Relaxed structures: amorphous SiO2/HfO2 with an oxide layer of 50% Al and 50% Sm

Each slab has the added oxide between SiO2 below and HfO2 above. Learned potentials melted, quenched and relaxed it. DFT then relaxed only its middle, for up to 12 steps.

A slab (Al4Hf24O108Si24Sm4), relaxed in r2SCAN:
164
Lattice="10.5 0 0 0 10.5 0 0 0 29" pbc="T T F"
O 2.688 8.373 5.276
O 5.634 8.903 5.316
O 8.114 7.74 5.373
O 8.917 5.226 5.608
O 0.233 7.231 5.597
O 9.83 2.774 5.821
O 2.514 5.866 5.946
O 7.098 3.295 6.024
Si 9.237 6.753 6.036
Si 4.132 8.754 5.978
O 1.936 1.716 6.096
Si 1.753 7.309 6.123
Si 7.04 8.724 6.12
O 4.581 2.198 6.286
Si 8.638 3.799 6.321
O 4.945 4.82 6.266
O 7.721 10.191 6.339
Si 0.407 1.832 6.648
O 3.812 10.216 6.586
O 10.269 0.332 6.692
Si 5.612 3.394 6.69
Si 3.354 1.25 6.797
Si 3.883 5.871 6.841
O 4.424 7.41 6.866
Si 8.854 0.055 7.452
O 6.888 8.104 7.642
O 9.16 6.843 7.659
O 1.863 7.658 7.743
O 8.757 3.938 7.948
O 0.353 2.418 8.186
O 8.46 1.379 8.302
O 5.71 3.415 8.294
O 3.043 1.366 8.366
O 3.432 5.638 8.396
Si 8.254 7.881 8.513
O 9.001 9.326 8.496
Si 9.342 2.672 8.779
Si 2.546 6.866 9.021
O 3.669 7.853 9.72
Si 5.682 2.962 9.849
Si 3.146 1.365 9.958
O 8.015 7.401 10.034
O 1.352 6.746 10.127
O 6.712 1.736 10.204
O 4.226 2.494 10.315
O 9.192 2.805 10.347
O 3.711 10.424 10.491
O 1.749 1.703 10.67
O 6.088 4.169 10.827
Si 3.573 8.884 10.947
Si 8.077 1.871 11.085
O 10.3 8.853 11.228
O 8.726 0.429 11.326
Si 0.935 7.668 11.438
Si 7.698 6.822 11.515
O 8.217 5.284 11.662
O 6.099 6.809 11.754
O 2.226 8.594 11.764
Si 7.072 4.227 12.12
O 4.692 8.768 12.145
Si 9.867 10.118 12.137
Si 1.575 1.834 12.301
O 7.689 2.74 12.391
O 0.49 6.739 12.634
O 0.638 0.489 12.688
O 0.653 3.06 12.732
O 8.372 7.524 12.819
O 3.008 1.704 12.995
Si 5.199 7.386 12.984
O 6.314 4.721 13.445
O 3.969 6.504 13.489
Sm 4.484 0.152 13.612
O 9.204 9.853 13.594
Al 9.683 6.633 13.77
O 6.084 7.926 14.214
Al 0.298 3.749 14.276
O 9.618 5.041 14.448
O 6.598 0.072 14.503
Hf 7.758 8.932 14.636
Si 5.966 4.104 14.91
O 4.358 3.958 15.046
O 1.903 4.074 14.977
O 3.466 9.443 14.989
O 6.811 2.76 15.058
Hf 2.997 5.787 15.091
Sm 10.455 0.553 15.235
O 9.23 7.641 15.212
O 1.312 6.722 15.312
O 9.948 2.655 15.384
O 2.015 1.337 15.638
Al 3.057 2.792 15.686
O 4.537 1.271 15.908
O 6.507 5.134 16.055
Al 3.119 0.09 16.215
Hf 6.545 1.132 16.239
O 8.382 10.242 16.397
Sm 8.8 4.153 16.572
O 0.816 9.479 16.607
Hf 0.147 7.473 16.677
O 3.755 6.199 16.89
O 3.033 3.198 17.377
O 7.25 2.67 17.537
O 9.686 6.015 17.701
Hf 5.603 6.075 17.656
O 7.261 7.126 17.738
O 3.06 10.273 17.937
O 6.431 0.006 18
O 1.611 7.523 18.07
O 9.988 3.398 18.431
O 9.747 8.53 18.538
Hf 1.236 9.594 18.568
Hf 8.339 10.129 18.66
O 10.24 0.527 18.81
O 5.146 4.531 18.848
O 4.815 7.591 18.858
Hf 3.382 3.189 19.212
Hf 3.031 6.834 19.205
Hf 8.54 6.852 19.158
Hf 6.628 3.134 19.308
Sm 4.781 9.923 19.397
O 5.013 1.942 19.47
Hf 10.263 2.285 19.823
O 2.494 4.991 19.836
O 7.644 5.02 19.772
O 8.014 1.567 19.862
O 1.907 1.839 19.857
O 7.574 8.674 19.868
O 2.515 8.682 19.958
O 3.744 3.315 21.494
O 8.995 3.307 21.497
O 3.75 6.807 21.495
O 8.999 6.809 21.494
O 3.749 10.305 21.497
O 8.998 10.306 21.496
O 1.219 3.308 21.692
O 6.469 3.308 21.691
O 1.225 6.81 21.686
O 6.474 6.809 21.694
O 1.222 10.309 21.692
O 6.472 10.307 21.688
Hf 2.335 1.559 21.981
Hf 7.586 1.558 21.98
Hf 2.337 5.059 21.979
Hf 7.586 5.058 21.98
Hf 2.341 8.559 21.98
Hf 7.59 8.558 21.981
Hf 4.998 3.308 23.078
Hf 10.249 3.307 23.08
Hf 5.003 6.808 23.08
Hf 10.256 6.808 23.076
Hf 5.006 10.306 23.078
Hf 10.253 10.306 23.08
O 3.709 1.564 23.449
O 0.899 1.557 23.508
O 6.149 1.556 23.503
O 8.958 1.559 23.453
O 0.899 5.059 23.502
O 3.706 5.061 23.455
O 6.148 5.057 23.505
O 8.959 5.061 23.451
O 0.905 8.557 23.503
O 3.714 8.557 23.454
O 6.155 8.559 23.506
O 8.965 8.559 23.454

A slab (Al4Hf24O108Si24Sm4), relaxed in r2SCAN:
164
Lattice="10.5 0 0 0 10.5 0 0 0 29" pbc="T T F"
O 8.064 9.692 5.282
O 6.904 7.275 5.524
O 8.141 2.042 5.724
O 1.685 6.778 5.793
O 9.667 7.594 5.798
O 1.143 9.414 5.787
O 4.306 6.373 5.92
Si 8.178 8.204 5.987
O 1.596 1.596 6.101
O 2.412 4.269 6.161
Si 8.206 0.493 6.277
Si 0.683 7.931 6.321
Si 2.838 5.842 6.447
O 10.346 3.455 6.476
Si 5.647 7.048 6.576
Si 0.858 0.258 6.669
Si 1.409 3.101 6.734
O 9.749 0.4 6.791
Si 8.802 3.103 6.8
O 8.108 4.556 6.975
O 5.395 8.51 7.305
O 6.993 0.261 7.372
O 7.948 8.412 7.608
O 6.148 6.028 7.724
O 2.857 6.079 8.041
O 0.767 7.976 7.951
Si 6.639 9.309 8.04
O 8.52 2.298 8.197
O 1.36 10.481 8.192
O 1.627 2.932 8.321
Si 7.375 5.182 8.292
Si 0.899 9.18 9.042
O 6.852 3.969 9.226
O 8.513 5.78 9.251
O 4.237 2.861 9.454
Si 7.937 2.711 9.634
Si 3.106 5.693 9.598
O 6.452 9.514 9.606
Si 2.576 2.907 9.661
O 4.699 5.413 9.761
O 2.243 9.086 9.954
O 2.321 4.407 10.15
O 10.191 9.34 10.082
O 7.003 1.56 10.187
Si 5.239 3.958 10.189
O 8.884 3.522 10.624
Si 6.364 0.174 10.732
O 2.612 6.717 10.673
Si 8.992 5.219 10.759
O 2.142 1.915 10.86
O 4.815 0.286 11.165
O 10.425 5.642 11.193
Si 2.449 8.167 11.249
O 5.645 3.838 11.683
O 7.803 5.809 11.728
Si 10.237 9.102 11.721
O 8.995 8.143 11.969
O 7.234 10.306 12.024
O 3.778 8.516 12.067
O 1.097 8.222 12.158
Si 2.515 1.791 12.467
Si 4.143 10.039 12.456
O 10.279 10.429 12.572
Si 8.089 7.062 12.739
O 2.685 0.167 12.809
O 3.921 2.346 12.93
O 6.735 7.893 13.1
O 3.122 5.216 13.174
Sm 0.878 5.511 13.252
O 1.39 2.421 13.435
Si 6.757 9.49 13.367
O 9.562 3.945 13.479
Hf 4.616 4.14 13.589
Sm 9.563 1.714 13.709
O 5.216 9.949 13.651
O 8.848 6.515 14.038
O 6.227 4.937 14.479
O 7.782 9.963 14.476
Hf 8.189 4.689 14.72
O 7.729 2.616 14.841
O 1.273 7.193 15.022
Sm 1.449 9.425 15.198
O 1.249 4.44 15.365
O 0.347 1.158 15.459
Hf 1.987 2.56 15.517
O 3.887 3.457 15.528
O 5.749 1.136 15.794
O 2.886 0.674 15.859
Si 7.034 1.985 16.148
Al 1.732 5.934 16.123
Al 7.999 9.759 16.175
O 3.968 8.601 16.283
O 9.636 9.102 16.314
O 9.033 4.69 16.481
O 3.417 5.843 16.536
O 8.165 0.958 16.767
Hf 4.507 10.44 16.77
O 6.617 9.384 17.223
O 6.595 3.119 17.281
Hf 4.568 4.223 17.339
Al 4.218 7.2 17.323
O 1.175 2.842 17.501
O 1.324 9.371 17.557
Sm 10.357 0.794 17.688
O 0.852 6.131 17.712
O 5.618 6.102 17.673
Hf 10.159 7.999 17.979
O 3.924 2.408 18.072
Hf 10.048 4.304 18.092
O 8.46 7.109 18.205
O 9.276 2.479 18.656
O 4.093 10.178 18.683
O 3.233 7.462 18.816
O 3.236 4.7 18.876
O 9.173 9.628 18.881
Hf 7.024 6.125 19.143
Hf 7.222 9.604 19.148
Hf 2.368 2.805 19.18
Hf 7.399 2.83 19.224
Hf 2.429 9.382 19.24
O 8.495 4.68 19.279
Al 2.083 6.091 19.34
O 1.399 0.874 19.552
O 6.581 0.952 19.602
O 6.035 4.309 19.666
O 0.949 4.474 19.708
O 0.894 7.796 19.702
O 6.263 7.933 19.742
O 2.173 2.649 21.325
O 7.428 2.646 21.333
O 2.177 6.145 21.325
O 7.428 6.139 21.33
O 2.173 9.642 21.324
O 7.422 9.648 21.332
O 4.898 2.645 21.518
O 10.149 2.649 21.529
O 4.901 6.145 21.527
O 10.149 6.149 21.522
O 4.897 9.648 21.527
O 10.143 9.645 21.517
Hf 0.758 0.895 21.805
Hf 6.013 0.897 21.816
Hf 0.764 4.399 21.81
Hf 6.015 4.394 21.813
Hf 0.762 7.899 21.807
Hf 6.011 7.896 21.813
Hf 3.425 2.645 22.909
Hf 8.676 2.646 22.92
Hf 3.425 6.144 22.913
Hf 8.678 6.145 22.915
Hf 3.422 9.645 22.912
Hf 8.676 9.645 22.914
O 2.126 0.895 23.278
O 4.567 0.9 23.337
O 7.379 0.899 23.292
O 9.821 0.891 23.333
O 2.127 4.4 23.288
O 4.569 4.391 23.332
O 7.379 4.395 23.291
O 9.823 4.4 23.338
O 2.129 7.897 23.282
O 4.571 7.894 23.337
O 7.382 7.895 23.283
O 9.824 7.898 23.335

A slab (Al4Hf24O108Si24Sm4), relaxed in r2SCAN:
164
Lattice="10.5 0 0 0 10.5 0 0 0 29" pbc="T T F"
O 3.106 8.949 5.179
O 0.48 10.253 5.208
O 5.95 8.423 5.33
O 4.925 0.256 5.66
O 8.492 9.428 5.767
O 8.967 1.576 5.908
Si 4.584 9.181 5.857
Si 1.683 9.349 5.902
O 7.892 6.78 6.005
Si 9.61 0.079 6.087
Si 7.364 8.308 6.174
O 0.907 7.991 6.296
O 6.48 2.259 6.423
O 8.209 4.13 6.599
O 10.202 5.732 6.718
Si 8.014 2.541 6.831
Si 5.309 1.259 6.864
Si 8.597 5.654 6.949
O 3.987 2.076 7.232
O 2.145 10.183 7.214
Si 0.682 6.831 7.374
O 4.511 8.769 7.451
O 10.131 0.107 7.644
O 2.105 6.207 7.746
O 7.072 8.589 7.758
O 5.833 0.377 8.127
Si 1.116 0.447 8.207
O 1.533 2.036 8.192
O 8.243 2.182 8.402
Si 3.064 2.583 8.43
Si 5.747 9.278 8.396
O 3.358 4.165 8.498
O 8.265 6.064 8.499
O 0.012 7.313 8.778
Si 2.675 5.5 9.065
Si 9.207 6.797 9.601
O 1.236 0.055 9.744
O 3.676 6.725 9.728
O 3.412 1.692 9.8
O 5.555 8.642 9.844
Si 8.268 1.69 9.992
O 1.67 5.043 10.238
O 9.143 0.311 10.259
O 8.651 8.137 10.342
Si 4.12 8.143 10.436
O 3.31 9.552 10.494
Si 2.556 0.52 10.568
O 8.943 2.966 10.718
O 6.969 4.767 10.684
O 9.497 5.635 10.675
O 6.868 1.267 10.822
Si 8.452 4.463 11.189
Si 9.089 9.455 11.182
O 1.667 7.161 11.692
Si 1.91 5.526 11.789
O 2.047 1.162 11.967
O 4.527 7.822 12.01
O 10.459 9.108 12.025
Si 6.695 0.434 12.236
O 3.392 5.158 12.23
Sm 5.555 5.493 12.161
O 7.885 9.775 12.266
O 5.192 10.294 12.488
Si 1.233 8.332 12.716
O 8.506 4.555 12.801
O 0.891 5 12.947
O 2.587 9.242 12.979
Si 4.221 9.086 13.071
Si 1.242 1.494 13.345
O 10.323 2.312 13.281
O 7.063 1.323 13.538
O 5.504 3.828 13.706
Al 9.698 3.889 13.862
O 0.732 0.147 14.102
O 0.968 7.61 14.183
O 2.157 2.374 14.343
O 5.686 6.424 14.251
Al 1.145 5.827 14.518
O 4.464 8.815 14.619
Sm 9.119 0.83 14.814
Hf 6.465 2.633 15.054
O 8.501 3.053 15.09
Hf 4.726 4.943 15.21
O 10.324 4.918 15.211
O 2.678 5.577 15.383
Al 5.518 7.71 15.453
O 9.526 9.306 15.828
O 4.402 2.885 15.883
O 6.975 8.52 15.855
Sm 1.321 9.376 15.914
Hf 2.563 2.306 16.24
O 6.439 4.38 16.185
O 6.932 1.073 16.317
O 3.092 0.368 16.433
O 4.698 6.61 16.649
Si 8.386 8.457 16.6
O 0.33 1.193 16.652
Sm 8.585 4.892 16.731
O 8.836 7.013 17.026
O 1.611 7.479 17.354
O 2.366 4.042 17.457
Hf 2.914 6.065 17.47
O 8.203 9.353 18.028
O 5.222 9.504 18.147
Hf 6.802 0.449 18.162
Hf 3.513 0.194 18.398
O 1.539 9.743 18.404
O 2.21 1.78 18.547
Hf 0.228 0.93 18.641
O 8.539 1.526 18.601
O 5.086 1.524 18.86
O 8.976 4.529 18.859
O 3.666 7.31 19.184
O 1.763 5.695 19.294
Hf 1.867 3.697 19.396
Hf 1.587 7.879 19.432
O 0.164 2.656 19.825
O 6.9 7.492 19.825
O 10.219 7.551 19.76
Hf 8.594 3.021 19.905
Hf 5.186 8.427 19.873
Hf 8.569 8.588 19.899
Al 5.106 2.654 20.235
O 6.68 3.363 20.247
O 3.619 3.586 20.223
O 3.486 9.833 20.222
O 6.881 10.142 20.198
O 10.06 10.245 20.156
O 1.616 1.43 21.756
O 5.117 1.43 21.76
O 8.617 1.431 21.76
O 1.618 6.682 21.766
O 5.117 6.678 21.763
O 8.62 6.682 21.762
O 1.62 4.155 21.955
O 5.119 4.151 21.957
O 8.62 4.155 21.96
O 1.62 9.403 21.958
O 5.12 9.401 21.954
O 8.618 9.403 21.956
Hf 3.371 0.016 22.24
Hf 6.87 0.018 22.243
Hf 10.368 0.018 22.241
Hf 3.37 5.268 22.245
Hf 6.87 5.267 22.245
Hf 10.37 5.27 22.247
Hf 1.619 2.68 23.342
Hf 5.119 2.679 23.346
Hf 8.619 2.68 23.346
Hf 5.119 7.93 23.347
Hf 8.618 7.931 23.347
Hf 1.618 7.932 23.35
O 3.369 1.384 23.711
O 6.87 1.384 23.717
O 10.369 1.385 23.713
O 3.37 6.635 23.719
O 6.869 6.635 23.716
O 10.368 6.636 23.721
O 3.369 3.826 23.77
O 6.868 3.825 23.772
O 10.372 3.825 23.77
O 3.37 9.077 23.771
O 6.867 9.076 23.771
O 10.368 9.079 23.77

A slab (Al4Hf24O108Si24Sm4), relaxed in r2SCAN:
164
Lattice="10.5 0 0 0 10.5 0 0 0 29" pbc="T T F"
O 5.563 3.87 5.237
O 8.309 4.967 5.251
O 2.836 3.386 5.471
O 0.028 6.51 5.511
O 0.514 9.245 5.627
O 0.252 3.848 5.735
O 1.137 1.319 5.929
Si 7.028 4.199 5.939
Si 9.777 5.136 5.973
O 6.629 0.207 6.131
O 7.637 2.713 6.147
Si 4.324 3.213 6.113
O 9.182 0.542 6.15
O 4.456 1.588 6.242
Si 1.472 2.885 6.208
Si 0.607 7.782 6.341
O 4.326 9.26 6.291
Si 0.201 0.11 6.462
Si 7.81 1.194 6.647
Si 5.103 0.162 6.683
O 2.194 7.564 6.659
O 6.644 5.121 7.234
Si 3.623 8.075 7.23
O 4.559 6.758 7.443
O 4.365 4.037 7.536
O 9.522 5.233 7.56
O 10.154 7.907 7.664
O 1.792 2.909 7.799
Si 5.218 5.362 8.002
O 0.399 10.289 8.083
O 7.838 1.337 8.249
O 5.194 0.178 8.291
O 3.38 8.829 8.655
Si 10.381 8.952 8.896
Si 9.588 4.779 9.08
Si 1.941 3.494 9.325
O 8.395 3.739 9.256
Si 4.534 9.632 9.418
O 5.674 5.688 9.5
Si 7.96 2.25 9.561
O 0.44 4.068 9.634
O 8.995 9.362 9.702
O 2.917 4.73 9.809
O 9.227 6.151 9.842
O 5.431 8.41 10.04
O 0.869 8.472 10.067
O 2.474 2.231 10.222
O 6.582 2.424 10.416
O 9.03 1.447 10.472
Si 5.624 6.886 10.596
O 3.735 10.426 10.569
Si 8.622 10.415 10.899
O 6.969 10.497 11.134
Si 3.227 1.283 11.292
Si 2.972 5.436 11.322
Si 8.667 6.465 11.304
O 7.106 6.947 11.31
O 1.698 6.429 11.419
O 4.355 6.353 11.503
Si 0.885 7.817 11.566
Si 6.319 1.431 11.668
O 4.684 1.678 11.989
O 9.811 7.416 11.995
O 8.68 5.014 12.092
O 9.426 10.158 12.245
O 2.764 4.29 12.431
O 2.243 1.112 12.582
O 1.651 8.754 12.612
O 6.874 1.658 13.142
Al 2.068 10.12 13.603
Si 8.733 5.095 13.689
Sm 1.384 3.337 13.82
Al 9.565 0.123 13.885
O 7.883 6.424 14.099
O 9.526 1.872 14.268
O 10.214 4.946 14.271
Sm 5.166 1.657 14.547
O 7.874 3.972 14.527
O 0.67 10.32 14.654
O 3.424 10.33 14.763
O 8.669 9.483 14.882
Al 8.381 7.79 15.086
O 4.782 3.832 15.159
Si 8.634 2.71 15.332
O 1.956 4.988 15.404
O 2.631 2.327 15.558
Sm 6.264 5.445 15.695
O 9.947 7.266 15.769
O 7.335 1.925 15.926
O 7.077 7.537 16.255
O 9.747 3.336 16.406
Hf 0.16 5.453 16.383
Hf 3.295 4.023 16.492
Hf 2.885 0.59 16.594
Sm 10.346 9.357 16.6
O 4.917 1.064 16.787
O 7.149 4.301 17.316
O 4.335 5.916 17.276
O 0.842 0.956 17.409
O 2.062 9.219 17.372
Hf 6.409 2.383 17.741
O 1.509 6.417 17.749
O 1.364 3.758 17.759
O 4.659 3.445 17.946
O 9.391 5.778 17.934
O 5.015 8.687 17.946
O 8.361 9.584 17.854
Al 10.427 2.506 18.097
Hf 3.186 7.572 18.106
Hf 6.952 8.038 18.187
O 8.504 2.335 18.448
O 3.215 0.81 18.727
Hf 8.277 4.642 19.077
O 6.722 6.259 19.107
O 6.5 0.976 19.185
Hf 4.911 5.005 19.253
Hf 4.848 10.258 19.297
Hf 1.359 10.42 19.311
Hf 8.505 0.374 19.41
Hf 1.561 5.012 19.352
O 10.376 1.305 19.593
O 3.294 6.353 19.643
O 10.259 9.218 19.639
O 10.205 3.964 19.72
O 6.5 3.711 19.783
O 3.115 3.881 19.838
O 3.103 9.003 19.769
O 6.681 9.111 19.858
O 1.404 5.006 21.418
O 4.902 5.005 21.418
O 8.405 5.01 21.424
O 1.395 10.255 21.405
O 4.899 10.253 21.404
O 8.398 10.257 21.405
O 1.399 2.479 21.609
O 4.902 2.478 21.607
O 8.401 2.482 21.613
O 1.403 7.726 21.602
O 4.901 7.724 21.602
O 8.402 7.729 21.61
Hf 3.151 3.594 21.898
Hf 6.651 3.596 21.903
Hf 10.152 3.597 21.906
Hf 3.152 8.842 21.884
Hf 6.65 8.842 21.888
Hf 10.153 8.844 21.886
Hf 1.398 1.004 22.993
Hf 4.899 1.004 22.991
Hf 8.398 1.004 22.994
Hf 1.405 6.259 23
Hf 4.902 6.258 23.001
Hf 8.404 6.261 23.006
O 3.149 2.152 23.422
O 6.648 2.151 23.425
O 10.149 2.151 23.427
O 3.155 4.962 23.373
O 6.652 4.963 23.378
O 10.159 4.963 23.381
O 3.153 7.407 23.421
O 6.65 7.406 23.422
O 10.156 7.407 23.42
O 3.15 10.211 23.356
O 6.648 10.209 23.361
O 10.146 10.209 23.361

A slab (Al4Hf24O108Si24Sm4), relaxed in r2SCAN:
164
Lattice="10.5 0 0 0 10.5 0 0 0 29" pbc="T T F"
O 8.124 0.929 5.343
O 9.106 3.44 5.544
O 7.974 6.078 5.487
O 0.269 1.223 5.615
O 7.489 8.835 5.56
O 5.513 0.102 5.657
Si 9.298 1.867 5.981
Si 7.098 10.354 6.005
O 2.879 0.58 6.155
O 4.642 2.486 6.248
Si 7.268 7.373 6.241
Si 8.251 4.642 6.266
O 5.643 7.14 6.28
O 1.047 9.253 6.42
Si 1.318 0.357 6.536
Si 4.408 0.924 6.54
O 6.774 4.021 6.466
O 4.247 4.987 6.503
O 2.831 7.26 6.599
Si 5.257 3.793 6.934
Si 4.265 6.544 6.923
Si 1.547 7.996 7.326
O 7.22 0.104 7.617
O 9.171 1.807 7.602
O 0.276 7.023 7.609
O 9.016 5.047 7.655
O 8.074 7.434 7.674
O 4.71 0.629 8.13
O 1.049 0.831 8.073
Si 9.333 6.546 8.229
O 5.75 8.758 8.433
O 5.366 3.629 8.547
O 4.401 6.579 8.545
O 2.059 8.61 8.734
Si 6.03 10.327 8.671
Si 10.263 1.562 8.754
O 2.837 3.448 9.107
O 0.279 3.023 9.262
Si 5.086 7.699 9.462
Si 4.356 3.581 9.765
O 9.404 6.613 9.81
O 9.54 0.925 10.061
Si 1.525 3.575 10.084
O 6.183 0.156 10.224
O 6.231 6.968 10.306
Si 2.4 8.688 10.329
O 1.418 5.155 10.355
O 3.989 8.305 10.466
O 4.588 2.207 10.648
O 4.925 4.706 10.809
O 7.363 2.322 10.914
O 2.218 10.124 10.973
Si 6 1.51 11.102
O 1.561 7.59 11.212
O 7.696 5.193 11.339
Si 6.137 5.694 11.289
Si 8.883 6.353 11.296
Si 8.743 1.496 11.386
O 1.728 2.816 11.53
Si 1.291 6.078 11.672
O 9.57 2.562 12.24
O 10.23 5.851 12.179
O 8.412 7.596 12.153
O 8.238 0.269 12.289
Sm 3.08 0.993 12.374
O 5.629 1.119 12.649
O 2.33 5.59 12.819
O 5.726 6.172 12.78
O 5.933 8.913 12.834
Al 0.598 2.626 12.96
Al 6.838 10.332 13.193
Si 5.496 7.571 13.57
O 1.311 1.252 13.722
O 3.574 3.321 13.826
O 3.95 7.684 14.04
Si 2.547 4.556 14.066
O 0.977 3.917 14.194
Sm 8.621 6.834 14.188
O 3.721 0.153 14.589
O 7.02 0.171 14.904
O 8.345 4.707 14.879
O 6.453 7.439 14.899
Sm 4.938 2.026 15.132
Hf 3.46 8.931 15.419
O 2.846 5.292 15.473
O 10.482 6.398 15.575
O 9.853 2.301 15.697
O 1.541 9.131 15.743
Hf 10.154 4.372 15.827
O 8.728 8.325 15.866
Sm 1.39 1.049 15.995
O 6.934 2.634 16.106
Hf 8.266 1.13 16.241
Al 7.339 4.33 16.282
O 3.429 1.974 16.735
Hf 0.043 8.105 16.731
Hf 6.863 8.494 16.65
O 5.967 5.204 16.792
O 4.78 8.769 16.903
O 10.086 10.23 16.986
O 1.026 4.144 17.329
O 8.652 4.779 17.398
Hf 2.658 5.435 17.459
O 7.205 10.283 17.462
O 1.755 7.234 17.658
O 8.659 1.69 18.244
O 4.114 4.118 18.175
O 7.159 7.344 18.157
O 0.848 1.629 18.343
Si 5.288 5.259 18.265
O 4.31 6.586 18.358
O 3.507 10.483 18.543
Al 10.027 0.545 18.556
Hf 3.865 1.943 18.747
O 9.873 7.314 18.662
Hf 4.272 8.771 18.999
O 5.801 1.925 19.115
Hf 8.213 5.892 19.058
Hf 7.257 0.65 19.326
Hf 0.796 3.408 19.269
O 1.902 5.277 19.444
O 6.353 5.013 19.462
Hf 1.102 7.129 19.682
O 9.624 4.585 19.831
O 5.925 9.61 19.779
O 9.278 10.104 19.777
O 2.519 2.817 19.919
O 2.47 8.512 19.891
O 0.704 0.748 21.412
O 4.204 0.755 21.409
O 7.704 0.755 21.411
O 0.707 5.998 21.416
O 4.204 6.006 21.414
O 7.703 6.008 21.416
O 0.706 3.472 21.607
O 4.205 3.48 21.61
O 7.708 3.482 21.604
O 0.704 8.722 21.597
O 4.205 8.729 21.611
O 7.703 8.729 21.61
Hf 2.454 4.594 21.899
Hf 5.956 4.598 21.895
Hf 9.458 4.596 21.898
Hf 2.453 9.842 21.89
Hf 5.954 9.846 21.896
Hf 9.455 9.845 21.892
Hf 0.704 2.005 22.997
Hf 4.203 2.007 22.995
Hf 7.705 2.011 22.993
Hf 0.705 7.259 22.996
Hf 4.204 7.257 23
Hf 7.704 7.261 23.001
O 2.453 0.712 23.363
O 5.951 0.717 23.366
O 9.453 0.715 23.364
O 2.452 3.154 23.427
O 5.957 3.158 23.419
O 9.455 3.157 23.424
O 2.457 5.965 23.37
O 5.952 5.967 23.368
O 9.455 5.967 23.369
O 2.449 8.407 23.422
O 5.955 8.409 23.428
O 9.458 8.409 23.42

A slab (Al4Hf24O108Si24Sm4), relaxed in r2SCAN:
164
Lattice="10.5 0 0 0 10.5 0 0 0 29" pbc="T T F"
O 4.651 5.591 5.344
O 7.371 4.934 5.372
O 1.428 1.684 5.619
O 9.384 2.866 5.614
O 2.756 3.813 5.58
O 6.246 7.569 5.558
O 9.777 0.232 5.883
Si 6.162 5.963 5.861
O 4.251 1.66 6.046
Si 10.389 1.69 6.187
O 6.855 2.518 6.223
Si 8.045 3.649 6.2
Si 3.29 5.213 6.162
O 2.093 6.323 6.175
O 6.211 10.37 6.184
Si 2.782 2.344 6.268
O 8.3 8.687 6.332
O 0.492 8.458 6.522
Si 6.706 8.83 6.504
Si 5.757 1.38 6.659
Si 9.676 9.382 6.767
Si 1.117 7.121 7.213
O 6.214 5.723 7.466
O 8.59 4.231 7.64
O 3.717 4.89 7.693
O 10.267 6.33 7.699
O 10.495 1.789 7.819
O 2.528 2.356 7.886
O 6.161 8.542 8.001
O 5.701 1.542 8.272
O 3.734 9.73 8.344
O 9.468 9.701 8.338
O 0.676 4.146 8.504
Si 9.78 4.975 8.465
Si 5.046 5.304 8.498
O 2.06 7.514 8.484
Si 1.121 2.605 8.661
Si 5.125 9.15 9.093
Si 2.717 8.767 9.22
Si 10.198 9.374 9.774
O 1.385 9.473 9.791
Si 5.905 1.341 9.898
O 9.178 5.465 9.876
O 5.133 5.172 10.012
O 4.113 8.158 10.026
O 1.286 2.094 10.139
O 7.142 7.324 10.136
O 5.843 10.217 10.05
O 7.289 1.964 10.435
O 9.706 7.991 10.411
O 9.822 0.202 10.572
Si 8.568 6.803 10.671
O 4.768 1.983 10.881
Si 0.256 1.386 11.152
O 9.643 2.48 11.533
Sm 5.805 6.631 11.774
Si 8.101 2.097 11.861
O 1.234 0.735 12.216
O 8.173 6.308 12.185
Si 4.287 1.935 12.442
O 7.94 0.674 12.625
O 7.671 3.387 12.742
O 3.008 5.987 12.749
O 0.422 6.519 12.733
O 3.805 0.448 12.819
O 3.281 3.203 12.756
O 2.096 8.777 12.969
O 5.268 4.838 13.228
Si 1.8 7.023 13.249
O 4.865 7.996 13.263
O 10.057 9.603 13.346
Si 1.077 10.141 13.392
Si 3.632 4.643 13.501
Al 3.842 9.348 13.494
O 5.363 2.136 13.683
O 0.583 3.433 13.678
Sm 9.556 4.994 13.737
Al 6.357 3.567 13.865
Si 8.725 10.449 13.889
O 7.746 9.35 14.557
O 1.587 0.453 14.683
O 9.29 1.154 14.769
O 1.99 7.127 14.853
O 3.432 4.733 15.096
Hf 0.37 2.324 15.184
O 3.854 9.503 15.237
O 6.947 3.896 15.421
O 9.734 6.583 15.425
Sm 3.781 1.295 15.465
Sm 4.474 7.26 15.58
O 6.632 6.613 15.821
Hf 8.187 7.845 15.775
Al 0.679 7.524 15.94
O 9.881 3.794 16.031
O 10.123 8.932 16.09
O 2.077 2.61 16.357
O 4.767 3.073 17.083
Hf 6.455 4.6 17.134
Hf 2.995 4.195 17.261
O 1.75 7.906 17.322
O 4.598 5.624 17.398
O 4.363 0.521 17.462
O 8.487 0.604 17.525
O 1.17 5.285 17.542
O 4.654 8.274 17.627
O 1.24 0.167 17.717
Al 10.024 4.454 17.669
O 8.389 5.299 17.702
O 8.082 8.279 17.715
Hf 9.837 9.727 17.898
Hf 3.038 9.515 18.027
O 10.133 2.928 18.638
O 6.772 3.124 18.58
Hf 4.857 1.833 18.858
O 2.912 2.951 18.897
Hf 8.22 1.766 19.036
Hf 1.281 1.704 19.072
Hf 1.316 6.84 19.057
Hf 8.437 6.814 19.067
Hf 4.583 6.903 19.071
O 10.157 8.115 19.132
O 6.486 6.131 19.412
O 6.484 0.712 19.55
O 3.022 5.642 19.478
O 10.086 5.625 19.534
O 2.946 8.202 19.528
O 3.043 0.462 19.571
O 10.017 0.516 19.609
O 1.277 1.677 21.188
O 4.772 1.676 21.182
O 8.281 1.679 21.18
O 1.278 6.926 21.184
O 4.775 6.927 21.184
O 8.278 6.93 21.182
O 1.276 4.404 21.378
O 4.773 4.405 21.373
O 8.274 4.407 21.375
O 1.278 9.653 21.376
O 4.774 9.655 21.38
O 8.277 9.659 21.376
Hf 3.025 0.273 21.673
Hf 6.525 0.272 21.667
Hf 10.028 0.275 21.669
Hf 3.024 5.525 21.669
Hf 6.524 5.524 21.667
Hf 10.024 5.524 21.668
Hf 1.275 2.94 22.77
Hf 4.773 2.938 22.763
Hf 8.275 2.938 22.762
Hf 1.276 8.189 22.767
Hf 4.775 8.188 22.768
Hf 8.276 8.191 22.764
O 6.526 1.649 23.133
O 10.025 1.649 23.139
O 3.026 1.65 23.142
O 3.025 6.899 23.139
O 6.527 6.899 23.136
O 10.026 6.901 23.136
O 3.025 4.091 23.195
O 6.522 4.088 23.189
O 10.023 4.09 23.193
O 3.024 9.34 23.2
O 6.526 9.34 23.193
O 10.026 9.342 23.194
